Crystal record: Co3Ru2 (P4/mmm)

Co3Ru2 was built from Co3Ni2 (P4/mmm; itself a constructed crystal) by replacing Ni by Ru.

How was it computed?
r2SCAN: meta-GGA DFT (our DFT code), gave the structure
PBEsol: plane-wave DFT (our DFT code), relaxed for itself
PBEsol+SOC: plane-wave DFT (VASP), at the r2SCAN geometry

Computing times, on virtual CPUs of a shared AMD EPYC server
Method | k-points | One run
r2SCAN (our DFT code) | 13×13×2 | 2.8 min on 1 CPU
PBEsol (our DFT code) | 13×13×2 | 1.8 min on 1 CPU
PBEsol+SOC (VASP) | 13×13×2 | not given
r2SCAN+rVV10 (our DFT code) | 13×13×2 | 73 s on 2 CPUs
PBEsol+DMFT (w2dynamics) | 14×14×2 | not given
One run is the wall time to compute the 10-atom cell from scratch, at fixed geometry with those k-points, plus any analysis of its bands, orbitals and charges, which differs between methods. DMFT's k-points and times are for primitive cells, which can have fewer atoms, and one run covers its bands and all the iterations of its loop.

r2SCAN tends to overstate a metal's moments. The spins were started parallel, and another order may lie lower.

Where are the atoms?
data_Co3Ru2
_symmetry_space_group_name_H-M 'P4/mmm'
_symmetry_Int_Tables_number 123
_cell_length_a 2.597
_cell_length_b 2.597
_cell_length_c 17.694
_cell_angle_alpha 90
_cell_angle_beta 90
_cell_angle_gamma 90
loop_
_atom_site_label
_atom_site_fract_x
_atom_site_fract_y
_atom_site_fract_z
Co1 0 0 0
Co2 0.5 0.5 0.5
Co3 0 0 0.2024
Co4 0 0 0.4072
Ru1 0.5 0.5 0.1015
Ru2 0.5 0.5 0.3022

What does the calculation predict?
Property | Method and value
Formation energy (eV/atom) | r2SCAN gives 0.202, PBEsol gives 0.148
Spin moment per atom (μB) | r2SCAN gives 1.10, PBEsol gives 0.49, PBEsol+SOC gives 0.72
Volume per atom (Å³) | r2SCAN gives 11.93, PBEsol gives 11.49
Bulk modulus (GPa) | r2SCAN gives 195, PBEsol gives 279

It has no band gap in r2SCAN, and the states at the Fermi level are mainly Co d and Ru d. The hybrid HSE06 in our DFT code has no result, as it relaxes the crystal to another structure. Dynamical mean-field theory (PBEsol+DMFT in w2dynamics; U = 7.3 eV and J = 0.88 eV on Co d; U = 4.7 eV and J = 0.62 eV on Ru d) describes the paramagnet at 600 K. Such results depend on U and J. The paramagnet is a Fermi liquid. It has a mass enhancement of 1.9 and unscreened d moments of up to 0.9 μB.

What is known of its stability?
At 0 K, PBEsol finds no imaginary vibration at the zone centre. In r2SCAN it is unstable against its elements.